Relaxed structures: I4/mcm Co2B(101) on I4/mcm Fe2B(101)

1 cell of Co2B(101) on 1 of Fe2B(101), with [1-1-1] along [1-1-1]; the film is strained by +3.4% and +1.8% in the plane and −2.9% along its normal. The learned potential PET-MAD placed the film on the substrate, for up to three pairs of terminations. DFT then relaxed up to 6 Å on each side of the interface, with the rest of the substrate held and the rest of the film rigid, and the same atoms of each slab alone.

The interface (14 B, 14 Co and 14 Fe atoms), relaxed in r2SCAN+rVV10:
42
Lattice="4.168 0 0 1.0711 4.028 0 0 0 34.56" pbc="T T F"
Fe 1.745 3.475 6.67
B 1.723 1.325 6.939
Fe 3.807 1.857 7.209
Fe 3.807 3.998 8.294
B 0.652 0.501 8.564
Fe 1.701 2.379 8.833
Fe 3.771 1.828 9.919
B 4.82 3.706 10.188
Fe 1.665 0.209 10.458
Fe 1.665 2.35 11.543
B 3.749 2.882 11.813
Fe 3.726 0.729 12.08
Fe 1.628 0.174 13.164
B 2.674 2.05 13.442
Fe 4.757 2.584 13.702
Fe 3.686 0.689 14.793
B 1.607 1.234 15.041
Fe 2.653 3.104 15.33
Fe 4.714 2.534 16.404
B 0.524 0.377 16.688
Fe 2.611 0.952 16.954
Co 2.63 3.076 17.994
B 4.719 3.589 18.294
Co 0.52 1.447 18.526
Co 2.57 0.866 19.567
B 3.603 2.74 19.832
Co 1.509 3.253 20.116
Co 0.411 1.357 21.134
B 2.485 1.875 21.41
Co 3.512 3.75 21.674
Co 1.403 3.173 22.725
B 1.364 1.019 22.979
Co 3.441 1.535 23.234
Co 3.408 3.67 24.285
B 0.245 0.158 24.539
Co 1.278 2.032 24.794
Co 3.333 1.452 25.845
B 4.365 3.326 26.099
Co 2.273 3.842 26.354
Co 1.17 1.949 27.405
B 3.246 2.466 27.659
Co 3.208 0.311 27.914

The slab of I4/mcm Fe2B(101) alone (7 B and 14 Fe atoms), relaxed in r2SCAN+rVV10:
21
Lattice="4.168 0 0 1.0711 4.028 0 0 0 24" pbc="T T F"
Fe 1.745 3.475 6.857
B 1.723 1.325 7.127
Fe 3.807 1.857 7.396
Fe 3.807 3.998 8.482
B 0.652 0.501 8.751
Fe 1.701 2.379 9.021
Fe 3.771 1.828 10.106
B 4.82 3.706 10.375
Fe 1.665 0.209 10.645
Fe 1.665 2.35 11.73
B 3.749 2.882 12
Fe 3.731 0.728 12.26
Fe 1.631 0.191 13.359
B 2.697 2.079 13.603
Fe 4.774 2.593 13.895
Fe 3.661 0.701 14.942
B 1.571 1.226 15.259
Fe 2.684 3.081 15.556
B 0.611 0.47 16.729
Fe 4.768 2.56 16.653
Fe 2.697 0.945 17.087

The strained slab of I4/mcm Co2B(101) alone (7 B and 14 Co atoms), relaxed in r2SCAN+rVV10:
21
Lattice="4.168 0 0 1.0711 4.028 0 0 0 23.04" pbc="T T F"
Co 2.597 3.11 6.618
B 4.644 3.503 6.903
Co 0.491 1.406 7.053
Co 2.572 0.854 8.073
B 3.606 2.716 8.355
Co 1.494 3.253 8.68
Co 0.404 1.344 9.687
B 2.478 1.857 9.935
Co 3.503 3.741 10.208
Co 1.393 3.154 11.266
B 1.355 1 11.52
Co 3.431 1.516 11.774
Co 3.398 3.651 12.826
B 0.235 0.139 13.08
Co 1.268 2.013 13.334
Co 3.323 1.433 14.386
B 4.355 3.307 14.64
Co 2.264 3.823 14.894
Co 1.16 1.93 15.946
B 3.236 2.446 16.2
Co 3.198 0.292 16.455
